Relaxed point defects in Ag2MgSiS4 (Pc)

Each is one defect in a periodic cell, named by the atoms that it adds and removes. Nearby atoms may have rearranged, and its site needn't be the most stable one. Unless it was free, the lattice is the bulk crystal's, which may come from another functional.

Ag in place of one S atom (Ag17Mg8S31Si8, charge -1), loosely relaxed in r2SCAN:
64
Lattice="-6.4818 6.7288 7.9117 6.4818 6.7288 -7.9117 -6.5601 6.7288 -7.9276" pbc="T T T"
S -2.09 14.81 -12.17
S 0.699 12.655 -11.993
S 0.73 8.981 -10.166
Ag -3.529 15.298 -10.151
Mg 0.018 11.347 -10.059
S -2.381 11.891 -9.872
Ag 3.23 8.854 -9.752
Ag -2.879 9.536 -9.508
Ag -2.794 7.326 -8.227
S -5.335 12.159 -8.079
S 1.151 12.184 -8.083
Ag -6.153 7.458 -8.024
Si -3.217 12.451 -7.983
S -5.531 18.389 -7.99
S 4.145 7.367 -7.938
Ag -0.693 8.908 -7.906
S -2.656 14.48 -7.874
Mg -3.129 9.154 -6.345
Mg 3.293 8.868 -6.21
S -2.586 11.538 -6.154
Ag -6.624 11.268 -6.034
Ag -0.066 11.3 -6.016
S -5.618 8.877 -5.873
Ag -6.801 17.918 -5.87
S 0.837 8.853 -5.838
Mg -3.365 15.411 -5.772
S -5.818 15.505 -5.713
S -2.17 8.045 -4.332
Ag 3.085 5.924 -4.203
Si -0.057 7.884 -4.151
S 0.576 5.846 -4.11
Si -6.449 7.952 -4.133
Ag -3.234 5.719 -4.036
S -5.95 12.596 -3.911
S 0.794 12.59 -3.915
Si -6.563 14.639 -3.927
S -2.024 14.663 -3.899
S -8.691 14.842 -3.88
Ag -3.419 12.507 -3.822
Ag -9.795 12.712 -3.187
S 0.553 8.816 -2.337
S -5.838 8.897 -2.311
S 0.876 2.196 -2.228
Ag -3.327 8.696 -2.173
Mg 0.054 4.527 -2.102
Mg -0.098 11.178 -2.114
Mg -6.571 11.231 -1.958
S -2.416 4.581 -1.856
S -2.543 11.166 -1.826
S -8.991 10.871 -1.718
Si -3.19 5.484 -0.081
Si -3.287 12.174 -0.087
S -5.396 12.357 -0.147
S -2.549 7.524 -0.04
Ag -0.021 7.649 0.015
Ag -6.574 7.737 -0.027
Si -9.84 11.84 0.049
S -2.581 4.513 1.689
S -2.709 11.134 1.704
Ag -6.626 11.168 1.694
S -9.129 10.939 1.872
Mg -3.241 8.748 1.958
S -5.678 8.789 2.175
Si -6.379 7.887 3.977

Ag in place of one S atom (Ag17Mg8S31Si8, charge -3), loosely relaxed in r2SCAN:
64
Lattice="-6.4818 6.7288 7.9117 6.4818 6.7288 -7.9117 -6.5601 6.7288 -7.9276" pbc="T T T"
S -2.183 14.758 -12.024
S 0.571 12.645 -11.786
S 1.104 9.124 -10.69
Mg -0.176 11.101 -9.975
Ag -3.665 15.221 -10.028
S -2.563 11.781 -9.824
Ag 3.456 8.817 -9.622
Ag -2.537 9.39 -9.175
Ag -4.722 7.845 -8.407
Ag -1.924 7.124 -8.051
S 1.043 12.061 -8.072
S -5.474 12.071 -8.008
S -5.402 18.739 -7.951
Si -3.355 12.365 -7.938
S 4.21 7.326 -7.832
Ag -0.16 9.062 -7.82
S -2.785 14.394 -7.793
Mg -3.203 9.026 -6.473
Mg 3.37 8.832 -6.128
S -2.676 11.424 -6.145
S -6.03 15.457 -5.998
Ag -6.693 11.125 -5.939
Ag -0.157 11.422 -5.895
Ag -6.682 18.029 -5.898
S -5.686 8.823 -5.711
Mg -3.605 15.408 -5.722
S 0.997 9.048 -5.53
S -2.187 8.076 -4.365
Ag 3.057 5.817 -4.212
S 0.53 5.915 -4.086
Si -0.076 7.957 -4.072
Si -6.566 14.701 -4.082
Ag -3.364 5.785 -4.04
Si -6.529 7.965 -3.989
S -2.15 14.578 -3.964
Ag -3.543 12.408 -3.855
S -6.068 12.624 -3.913
S -8.679 14.986 -3.83
Ag -9.845 13.011 -2.87
S 0.739 2.353 -2.463
Ag -3.417 8.762 -2.232
S 0.416 8.863 -2.204
S -5.941 8.981 -2.18
Mg -0.04 4.601 -2.108
Mg -0.057 11.309 -1.991
S -2.504 4.603 -1.868
Mg -6.752 11.375 -1.862
S -9.155 10.836 -1.788
S -2.522 11.194 -1.817
Si -3.304 5.449 -0.076
Ag -0.226 7.491 -0.127
Ag -6.694 7.648 -0.112
Si -3.266 12.176 -0.052
S -5.379 12.375 -0.1
S -2.744 7.509 -0.044
Si -9.681 11.896 0.053
S -2.644 4.507 1.686
S -2.658 11.087 1.712
Ag -6.716 11.208 1.717
S -9.24 10.892 1.932
Mg -3.337 8.743 2.003
S -5.797 8.76 2.018
Si -6.51 7.948 3.869
S -5.705 5.958 4.039

Ag in place of one S atom (Ag17Mg8S31Si8, charge +2, atomic moments summing to 0.6 μB), loosely relaxed in r2SCAN:
64
Lattice="-6.4818 6.7288 7.9117 6.4818 6.7288 -7.9117 -6.5601 6.7288 -7.9276" pbc="T T T"
S -2.115 14.907 -12.019
Ag -3.219 12.589 -11.778
S 0.633 9.094 -10.293
Ag -3.411 8.921 -10.08
Mg -0.068 11.458 -10.071
Ag 3.123 8.82 -9.931
Ag -3.398 15.449 -9.894
S -2.496 11.265 -9.649
Ag -0.024 7.593 -8.395
S -2.565 7.504 -8.1
S -5.482 12.018 -7.989
S 1.051 12.039 -8.005
S 3.899 7.532 -7.879
Si -3.361 12.153 -7.924
S -2.647 14.153 -7.852
S -5.421 18.939 -7.916
Mg -1.883 8.834 -6.251
S -2.817 11.102 -6.085
Mg 3.153 8.924 -6.03
Mg -3.33 15.621 -6.01
Ag -0.226 11.427 -5.884
Ag -6.813 11.743 -5.912
Ag -6.635 18.028 -5.859
S -5.787 15.577 -5.845
S 0.646 8.902 -5.725
Ag -4.839 9.827 -4.852
S -8.658 14.681 -4.138
Si -6.541 14.712 -4.06
S -2.148 14.711 -4.09
S -5.773 6.129 -4.024
S -2.103 7.933 -4.043
Ag -3.287 5.637 -3.935
S 0.785 5.947 -3.911
Si 0.029 7.931 -3.892
Ag -9.837 12.431 -3.859
S 0.67 12.665 -3.904
Si -6.479 8.137 -3.848
S -5.835 12.667 -3.836
Ag -3.303 12.474 -3.699
S 0.665 2.293 -2.323
Ag -3.5 8.951 -2.23
Mg -0.094 4.608 -2.08
S 0.661 8.931 -2.133
Mg 0.027 11.303 -1.965
S -5.967 8.954 -1.933
Mg -6.631 11.346 -1.899
S -2.517 4.524 -1.78
S -9.067 11.194 -1.768
S -2.428 11.252 -1.675
Ag -0.162 0.802 -0.529
Si -3.299 5.511 -0.058
S -2.655 7.54 -0.109
Ag -0.112 7.582 0.004
Si -9.765 12.223 -0.038
S -5.368 12.165 0.013
Si -3.236 12.226 0.05
Ag -6.606 7.534 0.164
S -2.657 4.539 1.738
S -9.099 11.241 1.734
S -2.597 11.25 1.832
Mg -3.26 8.875 1.86
S -5.725 8.875 2.12
Ag -6.606 11.301 2.072
Si -6.501 7.953 3.872

Ag in place of one S atom (Ag17Mg8S31Si8, charge -2, atomic moments summing to 0.5 μB), loosely relaxed in r2SCAN:
64
Lattice="-6.4818 6.7288 7.9117 6.4818 6.7288 -7.9117 -6.5601 6.7288 -7.9276" pbc="T T T"
S -2.131 14.778 -12.099
S 0.641 12.655 -11.952
S 0.813 9.036 -10.311
Mg -0.094 11.309 -10.073
Ag -3.63 15.326 -10.145
S -2.518 11.694 -9.849
Ag 3.285 8.842 -9.729
Ag -2.754 9.292 -9.257
Ag -4.896 7.756 -8.261
S -5.428 12.149 -8.054
S 1.077 12.072 -8.079
Si -3.307 12.397 -7.995
S -5.442 18.651 -7.955
Ag -2.075 7.147 -7.883
S 4.123 7.348 -7.914
S -2.713 14.419 -7.927
Ag -0.36 9.113 -7.806
Mg -3.14 9.125 -6.412
Mg 3.336 8.832 -6.173
S -2.658 11.521 -6.157
Ag -6.67 11.204 -6.006
Ag -6.79 17.969 -5.953
Ag -0.138 11.434 -5.91
S -5.632 8.888 -5.791
Mg -3.468 15.302 -5.807
S -5.912 15.494 -5.803
S 0.954 9.025 -5.599
S -2.181 8.076 -4.341
Ag 3.08 5.869 -4.17
S 0.555 5.919 -4.09
Si -6.48 7.965 -4.087
Si -0.069 7.957 -4.081
Ag -3.293 5.767 -4.033
Si -6.602 14.673 -3.969
S -6.044 12.612 -3.913
S -2.117 14.589 -3.933
S -8.721 14.941 -3.862
Ag -3.522 12.441 -3.812
Ag -9.859 12.963 -2.864
S 0.795 2.33 -2.402
Ag -3.363 8.708 -2.182
S -5.884 8.909 -2.25
S 0.45 8.868 -2.217
Mg -0.013 4.597 -2.114
Mg -0.106 11.281 -2.008
S -2.474 4.597 -1.871
Mg -6.646 11.25 -1.937
S -2.565 11.169 -1.809
S -9.065 10.879 -1.716
Si -3.257 5.446 -0.077
Ag -6.625 7.646 -0.1
Si -3.328 12.19 -0.072
S -5.447 12.333 -0.117
S -2.675 7.502 -0.021
Ag -0.148 7.618 -0.008
Si -9.733 11.854 0.127
S -2.621 4.497 1.685
S -2.729 11.121 1.709
Ag -6.724 11.207 1.758
Mg -3.345 8.757 1.978
S -9.227 10.833 1.962
S -5.792 8.76 2.06
Si -6.473 7.929 3.912
S -5.698 5.932 4.055

Ag in place of one Mg atom (Ag17Mg7S32Si8, charge -1), relaxed in r2SCAN:
64
Lattice="-6.4818 6.7288 7.9117 6.4818 6.7288 -7.9117 -6.5601 6.7288 -7.9276" pbc="T T T"
S -2.207 14.711 -11.954
Ag -3.306 12.412 -11.854
S 0.648 12.673 -11.867
S 0.608 8.971 -10.143
Mg -0.064 11.332 -9.967
Ag -3.418 8.859 -9.894
Ag 3.114 8.883 -9.906
Ag -3.417 15.61 -9.926
S -2.5 11.29 -9.684
S -2.536 7.47 -7.985
S -5.4 12.179 -8.008
S 1.114 12.17 -8.011
S -5.392 18.879 -8.047
S 3.925 7.52 -7.912
Ag -6.559 7.696 -7.894
Ag -0.027 7.705 -7.877
Si -3.261 12.254 -7.928
S -2.58 14.282 -7.941
Ag -6.555 14.463 -7.923
S -2.619 11.299 -6.17
Ag -3.361 8.86 -6.045
Mg 3.233 8.858 -5.986
Ag -6.65 11.319 -5.95
Ag -0.132 11.29 -5.965
Mg -3.288 15.595 -6.028
Ag -6.619 18.064 -5.97
S -5.861 8.905 -5.764
S -5.738 15.627 -5.756
S 0.796 8.878 -5.723
S -8.647 14.775 -4.069
S -2.123 14.78 -4.056
Ag -3.276 5.737 -3.982
Si -0.006 7.932 -3.974
Si -6.554 7.961 -4.023
S -2.093 7.985 -4.021
Ag -9.791 12.474 -3.959
Ag -3.281 12.479 -3.976
S -5.83 12.684 -3.958
S 0.697 12.674 -3.965
Si -6.52 14.697 -4.004
S 0.723 5.916 -3.943
S 0.641 2.23 -2.222
S -5.873 8.958 -2.247
S 0.658 8.965 -2.213
Mg -6.531 11.312 -2.067
Mg -0.01 11.318 -2.063
Mg -0.002 4.599 -2.032
Ag -3.348 8.88 -2.022
S -2.457 4.57 -1.788
S -8.972 11.262 -1.841
S -2.461 11.309 -1.806
S -5.362 12.139 -0.102
Si -9.734 12.234 -0.094
Si -3.237 12.23 -0.05
Si -3.241 5.506 -0.043
S -2.548 7.522 0.001
Ag -6.516 7.742 -0.016
S -2.606 4.502 1.732
S -9.114 11.214 1.692
S -2.574 11.22 1.714
Mg -3.253 8.868 1.9
Ag -6.617 11.322 1.97
S -5.698 8.895 2.162
Si -6.478 7.961 3.914

Mg in place of one S atom (Ag16Mg9S31Si8, charge +2), loosely relaxed in r2SCAN:
64
Lattice="-6.4818 6.7288 7.9117 6.4818 6.7288 -7.9117 -6.5601 6.7288 -7.9276" pbc="T T T"
S -2.1 14.893 -12.04
Ag -3.217 12.618 -11.793
S 0.633 9.15 -10.323
Mg -0.105 11.566 -10.196
Ag -3.404 8.868 -10.103
Ag 3.115 8.855 -9.94
Ag -3.37 15.453 -9.935
S -2.519 11.227 -9.678
Ag -0.132 7.533 -8.589
S -2.617 7.503 -8.062
S 0.955 12.121 -8.093
S 3.921 7.5 -7.952
Si -3.325 12.093 -7.925
S -2.68 14.098 -7.859
S -5.396 18.867 -7.95
S -5.473 11.81 -7.775
Ag -6.623 14.146 -7.822
Mg -1.774 8.711 -6.183
S -2.758 11.004 -6.103
Mg 3.145 8.735 -6.025
Mg -3.29 15.615 -6.034
Ag 0.008 11.299 -5.899
S -5.756 15.598 -5.882
Ag -6.681 18.057 -5.886
Mg -5.212 10.31 -5.68
S 0.671 8.791 -5.629
Ag -7.48 12.099 -5.452
Si -6.404 8.299 -4.188
S -8.611 14.674 -4.167
S -5.792 6.198 -4.145
S -2.16 14.703 -4.087
Si -6.476 14.755 -4.091
Ag -3.336 5.699 -3.997
S -2.099 7.954 -3.947
Ag -3.146 12.384 -3.856
S 0.642 12.635 -3.887
S -5.741 12.682 -3.88
S 0.777 5.871 -3.794
Si 0.016 7.857 -3.784
Ag -9.886 12.486 -3.736
S 0.667 2.264 -2.333
S -5.894 8.989 -2.182
Mg -0.122 4.557 -1.962
Ag -3.428 8.829 -1.955
S 0.669 8.841 -2.02
Mg 0.001 11.215 -1.959
Mg -6.555 11.291 -1.923
S -2.562 4.549 -1.836
S -9.003 11.183 -1.763
S -2.464 11.217 -1.724
Ag -0.121 0.731 -0.55
Si -3.399 5.467 -0.11
Ag -6.613 7.725 -0.073
S -2.6 7.439 0.007
Si -9.744 12.187 -0.037
S -5.392 12.201 0.008
Si -3.25 12.21 -0.006
S -2.9 4.403 1.67
S -9.057 11.232 1.734
S -2.626 11.238 1.786
Mg -3.309 8.879 1.862
S -5.762 8.83 2.086
Ag -6.546 11.299 2.112
Si -6.515 7.932 3.855

Mg in place of one S atom (Ag16Mg9S31Si8, charge +4), loosely relaxed in r2SCAN:
64
Lattice="-6.4818 6.7288 7.9117 6.4818 6.7288 -7.9117 -6.5601 6.7288 -7.9276" pbc="T T T"
S 0.655 12.613 -11.983
Ag -3.23 12.522 -11.895
S -2.122 14.866 -11.942
S 0.703 8.844 -10.2
Ag -3.282 9.031 -9.971
Mg 0.054 11.184 -10.028
Ag 3.218 8.772 -9.927
Ag -3.425 15.5 -9.836
S -2.39 11.325 -9.742
S -5.328 11.972 -8.058
S 1.223 12.059 -8.092
S -2.541 7.416 -8.015
S 4.049 7.418 -7.954
Ag 0.026 7.582 -8.04
Si -3.17 12.187 -7.958
S -2.519 14.2 -7.925
S -5.346 18.8 -7.884
Mg -2.049 8.906 -6.218
Mg -6.85 12.303 -6.201
Mg 3.179 8.67 -6.105
S -2.591 11.236 -6.149
Ag -0.073 11.349 -6.064
Mg -3.237 15.532 -6.007
Ag -6.656 17.739 -6.01
S 0.711 8.844 -5.82
S -5.71 15.393 -5.832
S -8.629 14.627 -4.108
S -2.093 14.636 -4.088
Ag -3.292 5.749 -3.991
S 0.82 5.909 -4.013
Si 0.034 7.87 -4.002
S -2.081 7.971 -4.038
S -5.848 12.529 -4.005
S 0.708 12.613 -3.994
Si -6.485 14.595 -4.016
Ag -3.268 12.376 -3.892
Si -6.693 7.652 -3.494
S 0.765 2.244 -2.415
Ag -10.464 13.086 -2.36
S 0.727 8.955 -2.306
Mg 0.022 4.566 -2.17
S -5.67 8.9 -2.229
S -2.418 4.475 -1.993
Mg -6.538 11.241 -2.005
Mg 0.005 11.261 -1.991
Ag -3.115 8.749 -1.849
S -2.427 11.188 -1.801
S -8.943 11.135 -1.645
Ag 0.028 0.705 -0.597
Ag 0.178 7.627 -0.251
Si -3.144 5.354 -0.233
Ag -6.471 7.592 -0.066
S -5.307 12.081 -0.113
Si -3.182 12.146 -0.057
S -2.354 7.319 0.082
Si -9.659 12.097 0.119
S -2.312 4.208 1.42
S -2.561 11.197 1.753
Mg -3.218 8.864 1.855
S -9.028 11.156 1.887
Ag -6.516 11.243 1.95
S -5.668 8.804 2.021
Ag -3.336 5.777 2.986
Si -6.467 7.932 3.778

Mg in place of one S atom (Ag16Mg9S31Si8, charge -2), loosely relaxed in r2SCAN:
64
Lattice="-6.4818 6.7288 7.9117 6.4818 6.7288 -7.9117 -6.5601 6.7288 -7.9276" pbc="T T T"
S -2.154 14.841 -11.936
S 0.655 12.701 -11.789
S 0.769 8.956 -10.256
Mg -0.023 11.241 -9.966
Ag -3.497 15.835 -10.028
Ag 3.276 8.78 -9.798
S -2.457 11.538 -9.807
Ag -3.908 9.544 -9.13
S -5.405 12.154 -8.087
S 1.071 12.145 -7.989
Si -3.261 12.359 -8.01
S -2.722 14.412 -7.97
S 4.157 7.399 -7.875
S -5.493 18.2 -7.895
Ag -4.81 7.555 -7.568
Ag -0.329 7.738 -7.636
Mg -2.602 8.871 -6.702
S -2.613 11.36 -6.244
Mg 3.354 8.805 -6.073
Ag -6.607 11.164 -6.055
Ag -0.128 11.369 -5.878
Mg -3.487 15.496 -5.935
S -5.932 15.529 -5.793
Ag -6.772 18.118 -5.761
S 0.93 8.99 -5.706
S -5.588 8.913 -5.594
S -2.124 8.144 -4.305
Ag 3.212 5.855 -4.056
Si -0.009 7.996 -4.079
S -2.239 14.567 -4.086
Ag -3.259 5.856 -3.969
S 0.661 5.975 -4.035
S -5.95 12.591 -3.966
Si -6.55 14.641 -3.983
Si -6.495 8.011 -3.948
Ag -3.43 12.308 -3.911
S 0.682 12.716 -3.88
S -8.699 14.756 -3.825
S 0.395 2.36 -2.379
S 0.551 8.951 -2.262
Mg -0.112 4.691 -2.135
Ag -3.354 8.726 -2.148
S -5.885 8.974 -2.125
Mg -6.564 11.335 -1.95
Mg -0.105 11.336 -2.024
S -2.54 4.598 -1.796
S -2.533 11.198 -1.772
S -8.993 11.475 -1.676
Mg -8.885 14.096 -1.259
Ag -0.056 7.681 -0.074
S -5.352 12.294 -0.085
Si -3.287 5.516 -0.035
S -2.62 7.538 0.036
Ag -6.656 7.688 -0.038
Si -3.231 12.217 -0.021
Si -9.932 12.193 0.319
S -2.578 4.491 1.705
S -2.681 11.147 1.769
Ag -6.64 11.289 1.857
Mg -3.314 8.788 2.042
S -9.131 11.011 1.959
S -5.772 8.825 2.07
Ag -3.27 5.66 3.912
Si -6.596 7.984 3.85

Mg in place of one S atom (Ag16Mg9S31Si8, charge -4), loosely relaxed in r2SCAN:
64
Lattice="-6.4818 6.7288 7.9117 6.4818 6.7288 -7.9117 -6.5601 6.7288 -7.9276" pbc="T T T"
S 0.602 12.588 -11.786
S -2.31 14.51 -11.841
S 0.636 9.004 -10.132
Mg -0.203 11.274 -9.979
Ag -3.465 15.693 -9.966
Ag 3.161 8.757 -9.814
S -2.647 11.261 -9.751
Ag -3.637 8.776 -9.493
S -2.095 7.323 -8.051
S -5.45 12.417 -8.106
S 1 12.011 -8.032
Si -3.314 12.29 -8.012
S 4.131 7.455 -7.871
S -2.706 14.318 -7.893
Ag 0.459 7.751 -7.765
Ag -5.582 8.295 -7.312
Ag -6.993 10.731 -6.963
S -2.485 11.24 -6.377
Mg -3.092 8.732 -6.294
Ag -6.531 18.319 -6.093
Mg -3.389 15.581 -5.929
Ag 0.009 11.155 -5.804
S -5.843 15.78 -5.744
S 1.077 8.864 -5.604
Mg -5.515 9.714 -5.143
S -2.041 7.968 -4.198
Ag -3.864 11.806 -4.226
S -6.201 12.813 -4.121
Ag 3.114 5.558 -4.048
S 0.625 5.853 -3.981
Si 0.068 7.927 -4.011
S -2.252 14.521 -4.049
Si -6.666 14.841 -3.987
S -8.79 15.149 -3.948
Si -6.612 7.952 -3.714
Ag -9.722 12.806 -3.654
Ag -3.396 5.943 -3.603
Ag -3.855 9.452 -2.98
Mg -6.189 11.075 -2.298
S 0.455 2.211 -2.182
S 0.607 8.908 -2.173
Mg -0.039 4.594 -2.028
Mg 0.112 11.32 -1.992
S -8.811 11.222 -1.848
S -6.111 8.647 -1.725
S -2.267 11.222 -1.693
S -2.482 4.544 -1.609
S -2.804 7.639 -0.179
S -5.227 12.084 -0.23
S -11.695 12.341 -0.193
Si -9.564 12.163 -0.098
Si -3.092 12.207 -0.039
Si -3.38 5.604 0.052
Ag -0.302 7.845 0.142
Ag -6.693 7.413 0.442
S -9.094 11.179 1.738
S -2.515 11.174 1.741
Ag -6.582 11.363 1.778
Mg -2.2 2.307 1.947
S -2.878 4.836 1.922
Mg -3.323 8.854 1.857
S -5.766 8.905 2.261
S -5.761 5.97 4.009
Si -6.605 7.934 3.966

Mg in place of one S atom (Ag16Mg9S31Si8, charge +3, atomic moments summing to 0.6 μB), relaxed in r2SCAN:
64
Lattice="-6.4818 6.7288 7.9117 6.4818 6.7288 -7.9117 -6.5601 6.7288 -7.9276" pbc="T T T"
S 0.72 12.622 -11.979
S -1.974 14.92 -12.033
Ag -3.181 12.717 -11.777
S 0.671 8.892 -10.224
Mg 0.072 11.268 -10.065
Ag -3.312 15.447 -9.993
Ag 3.179 8.751 -9.945
Ag -3.286 9.024 -9.899
S -2.397 11.312 -9.714
Ag -6.283 14.388 -8.16
Ag -0.01 7.596 -8.106
S -5.344 11.931 -8.071
S 1.227 12.074 -8.07
S -2.567 7.418 -7.966
S 4.045 7.422 -7.967
Si -3.184 12.187 -7.944
S -2.601 14.215 -7.901
S -5.336 18.76 -7.893
Mg -2.064 8.891 -6.153
Mg -6.904 12.275 -6.237
Mg 3.183 8.602 -6.056
S -2.606 11.235 -6.132
Ag -0.09 11.312 -6.085
Mg -3.29 15.556 -5.982
Ag -6.738 17.914 -5.901
S 0.703 8.814 -5.832
S -5.769 15.505 -5.843
S -2.116 14.605 -4.1
S -8.677 14.672 -4.1
Ag -3.276 5.768 -3.967
S 0.856 5.886 -4.028
Si 0.065 7.85 -3.997
S -2.042 7.97 -3.967
S -5.898 12.591 -4.044
S 0.7 12.571 -4.006
Si -6.529 14.652 -4.045
Ag -3.333 12.356 -3.857
Si -6.756 7.481 -3.057
S 0.756 2.208 -2.481
S -5.464 9.089 -2.543
S 0.797 8.938 -2.317
Ag -10.55 13.115 -2.3
Mg 0.034 4.539 -2.201
S -2.403 4.451 -1.969
Mg -6.514 11.23 -2.045
Mg 0.014 11.221 -1.997
S -2.41 11.183 -1.786
Ag -3.098 8.714 -1.716
S -8.932 11.154 -1.653
Ag 0.032 0.69 -0.591
Ag -6.518 7.646 -0.426
Si -3.15 5.325 -0.212
S -5.314 12.122 -0.14
Si -3.187 12.15 -0.055
S -2.282 7.26 0.144
Si -9.646 12.078 0.126
S -2.365 4.165 1.452
Mg -3.267 8.854 1.834
S -2.642 11.208 1.775
S -5.731 8.691 1.907
S -8.985 11.152 1.889
Ag -6.438 11.181 1.927
Ag -3.271 5.73 3.097
Si -6.489 7.879 3.716

Mg in place of one S atom (Ag16Mg9S31Si8, charge +1, atomic moments summing to 0.4 μB), loosely relaxed in r2SCAN:
64
Lattice="-6.4818 6.7288 7.9117 6.4818 6.7288 -7.9117 -6.5601 6.7288 -7.9276" pbc="T T T"
S -2.12 14.861 -12.045
Ag -3.27 12.62 -11.85
S 0.62 9.206 -10.257
Mg -0.129 11.57 -10.147
Ag -3.453 8.895 -10.029
Ag 3.113 8.862 -9.99
Ag -3.409 15.485 -9.992
S -2.554 11.273 -9.757
Ag -0.09 7.54 -8.54
S -2.598 7.488 -8.065
S 0.986 12.144 -8.082
S 3.895 7.509 -7.961
Si -3.296 12.128 -7.972
S -5.384 18.861 -7.965
S -2.717 14.157 -7.897
Ag -6.602 14.113 -7.779
S -5.425 11.8 -7.736
Mg -1.766 8.739 -6.212
S -2.581 11.063 -6.224
Mg 3.158 8.753 -6.02
Mg -3.31 15.587 -5.998
Ag 0.005 11.325 -5.905
S -5.774 15.632 -5.851
Ag -6.691 18.06 -5.897
S 0.685 8.782 -5.637
Ag -7.434 12.05 -5.455
Mg -5.01 10.336 -5.398
Si -6.403 8.233 -4.224
S -8.68 14.795 -4.151
S -5.803 6.116 -4.111
S -2.184 14.576 -4.085
Ag -3.338 5.674 -3.99
S -2.114 7.95 -3.984
Si -6.542 14.84 -4.04
Ag -3.249 12.189 -3.897
S 0.692 12.634 -3.883
S -5.782 12.783 -3.877
S 0.736 5.855 -3.804
Si 0 7.849 -3.803
Ag -9.823 12.55 -3.722
S 0.621 2.258 -2.32
S -5.939 8.915 -2.178
S 0.637 8.828 -2.028
Ag -3.463 8.853 -2.001
Mg 0.015 11.213 -1.974
Mg -6.497 11.256 -2.019
Mg -0.085 4.576 -1.908
S -2.528 4.55 -1.827
S -8.969 11.187 -1.773
S -2.431 11.208 -1.696
Ag -0.137 0.723 -0.517
Si -3.374 5.483 -0.111
Ag -6.657 7.708 -0.057
S -2.583 7.46 -0.017
Si -9.73 12.174 -0.048
S -5.389 12.158 -0.033
Si -3.246 12.208 -0.008
S -2.884 4.423 1.674
S -9.064 11.209 1.73
Mg -3.34 8.887 1.833
S -2.637 11.241 1.787
S -5.791 8.82 2.099
Ag -6.555 11.296 2.078
Si -6.537 7.907 3.867

Mg in place of one S atom (Ag16Mg9S31Si8, charge -1, atomic moments summing to 0.5 μB), loosely relaxed in r2SCAN:
64
Lattice="-6.4818 6.7288 7.9117 6.4818 6.7288 -7.9117 -6.5601 6.7288 -7.9276" pbc="T T T"
S -2.164 14.868 -11.977
S 0.625 12.683 -11.883
S 0.729 8.953 -10.141
Mg 0 11.3 -9.981
Ag -3.51 15.778 -10.042
Ag 3.274 8.83 -9.784
S -2.438 11.599 -9.783
Ag -3.812 9.577 -9.097
S -5.378 12.208 -8.074
S 1.099 12.177 -7.996
Si -3.24 12.44 -7.989
S -5.517 17.619 -7.95
S 4.134 7.388 -7.897
Ag -0.217 7.888 -7.908
S -2.702 14.49 -7.949
Ag -4.58 7.552 -7.419
Mg -2.415 9.042 -6.681
S -2.584 11.472 -6.204
Mg 3.33 8.823 -6.116
Ag -6.581 11.235 -6.043
Ag -0.077 11.406 -5.871
Mg -3.491 15.598 -5.924
Ag -6.802 18.155 -5.881
S 0.863 8.953 -5.825
S -5.929 15.495 -5.66
S -5.591 8.946 -5.635
S -2.141 8.112 -4.382
Si -0.033 7.925 -4.17
S 0.636 5.906 -4.088
Ag 3.185 5.888 -4.051
S -2.205 14.681 -4.062
Si -6.505 8 -4.005
Ag -3.3 5.861 -3.93
Ag -3.422 12.435 -3.862
S -5.962 12.555 -3.879
Si -6.568 14.594 -3.886
S 0.664 12.695 -3.802
S -8.721 14.738 -3.771
S 0.543 8.895 -2.389
S 0.476 2.301 -2.233
Ag -3.345 8.674 -2.194
S -5.882 8.906 -2.155
Mg -0.061 4.667 -2.109
Mg -0.201 11.247 -2.042
Mg -6.575 11.237 -1.913
S -2.507 4.625 -1.797
S -2.617 11.182 -1.772
S -9.016 11.509 -1.637
Mg -8.949 14.014 -1.299
Ag -0.026 7.747 -0.063
S -5.417 12.301 -0.072
Si -3.256 5.545 -0.033
S -2.593 7.571 0.033
Ag -6.639 7.718 0.015
Si -3.283 12.222 -0.02
Si -10.246 12.033 0.242
S -2.56 4.504 1.704
Ag -6.665 11.199 1.832
S -2.721 11.165 1.771
S -9.168 11.143 1.894
Mg -3.279 8.793 2.057
S -5.734 8.806 2.157
Ag -3.29 5.645 3.894
Si -6.559 7.983 3.944

Mg in place of one S atom (Ag16Mg9S31Si8, charge -3, atomic moments summing to 0.5 μB), loosely relaxed in r2SCAN:
64
Lattice="-6.4818 6.7288 7.9117 6.4818 6.7288 -7.9117 -6.5601 6.7288 -7.9276" pbc="T T T"
S -2.349 14.666 -11.839
S 0.68 9.085 -10.227
Mg -0.059 11.47 -10.121
Ag -3.469 15.724 -9.904
Ag 3.242 8.819 -9.798
S -2.508 11.289 -9.764
Ag -3.519 8.825 -9.639
Ag 0.233 7.738 -8.082
S 1.109 12.015 -8.047
Si -3.158 12.292 -8
S -2.302 7.464 -7.876
S -2.588 14.335 -7.925
S 3.891 7.462 -7.775
S -5.287 12.156 -7.77
Ag -5.395 8.103 -7.021
S -2.293 11.292 -6.363
Mg -3.052 8.922 -5.969
Mg -3.32 15.577 -5.962
Mg 3.177 8.824 -5.855
Ag -6.597 18.158 -5.933
Ag 0.159 11.266 -5.816
S -5.786 15.678 -5.786
S 0.738 8.771 -5.664
Mg -5.585 10.41 -5.589
Ag -3.356 12.21 -4.108
Ag 3.219 5.634 -4.004
S -5.895 6.188 -4.026
Si -6.628 8.374 -3.993
S -5.935 12.717 -4.012
S -2.163 14.6 -4.046
Si -6.577 14.758 -4.018
S -8.71 14.929 -3.975
Ag -3.437 5.73 -3.858
S -2.106 7.912 -3.935
Si -0.014 7.882 -3.865
Ag -9.716 12.571 -3.886
S 0.685 5.864 -3.763
S 0.747 12.662 -3.847
Ag -4.066 9.671 -3.398
S 0.588 2.195 -2.237
S 0.605 8.971 -2.116
Mg -6.413 11.223 -2.089
S -6.042 8.84 -1.905
Mg -0.014 11.367 -1.91
Mg 0.037 4.543 -1.79
S -8.918 11.317 -1.767
S -2.446 4.555 -1.747
S -2.428 11.247 -1.69
S -2.619 7.52 -0.073
S -11.793 12.345 -0.067
Si -3.26 5.513 0.004
S -5.377 12.073 -0.037
Si -9.662 12.247 -0.005
Si -3.239 12.175 0.015
Ag -0.076 7.61 0.06
Ag -6.538 7.514 0.158
Ag -0.924 2.948 0.536
S -2.688 4.53 1.811
S -2.572 11.144 1.772
S -9.097 11.206 1.787
Mg -3.268 8.796 1.878
Ag -6.577 11.3 2.088
S -5.723 8.837 2.165
Si -6.497 7.932 3.928
